Relaxed surfaces of RuIr2Si2 (P-3m1)

Miller indices refer to the conventional cell with roughly a = 4.0 Å, c = 5.2 Å. A slab's termination, or an adsorbate's site, needn't be the most stable one. Unless it was free, the lattice is the bulk crystal's, which may come from another functional.

A (0001) slab (4 Ir, 2 Ru and 4 Si atoms), relaxed in r2SCAN:
10
Lattice="3.9702 0 0 -1.9851 3.4383 0 0 0 22.9009" pbc="T T F"
Ir 1.985 1.146 7.33
Si 0 2.292 7.949
Ru 0 0 8.887
Si 1.985 1.146 9.91
Ir 0 2.292 10.557
Ir 1.985 1.146 12.344
Si 0 2.292 12.991
Ru 0 0 14.014
Si 1.985 1.146 14.952
Ir 0 2.292 15.571

A (0001) slab with H added as an adsorbate (1 H, 12 Ir, 6 Ru and 12 Si atoms), relaxed in r2SCAN with the first 15 atoms held:
31
Lattice="0 6.8766 0 -5.9553 3.4383 0 0 0 22.9009" pbc="T T F"
Ir -1.985 1.146 6.08
Ir -3.97 4.584 6.08
Ir 0 4.584 6.08
Si -3.97 2.292 6.699
Si 0 2.292 6.699
Si -1.985 5.73 6.699
Ru 0 0 7.637
Ru -1.985 3.438 7.637
Ru -3.97 6.877 7.637
Si -1.985 1.146 8.66
Si -3.97 4.584 8.66
Si 0 4.584 8.66
Ir -3.97 2.292 9.307
Ir 0 2.292 9.307
Ir -1.985 5.73 9.307
Ir -3.936 4.564 11.106
Ir -0.001 4.624 11.106
Ir -2.019 8.003 11.106
Si -5.954 5.731 11.643
Si -1.986 5.731 11.761
Si -3.97 9.168 11.761
Ru 0 0.075 12.804
Ru -1.92 3.401 12.804
Ru -4.034 6.84 12.801
Si -3.965 4.581 13.729
Si -0.001 4.591 13.729
Si -1.987 8.022 13.736
Ir -1.986 5.731 14.308
Ir -3.97 9.167 14.308
Ir -5.952 5.732 14.44
H -0.015 2.283 16.024
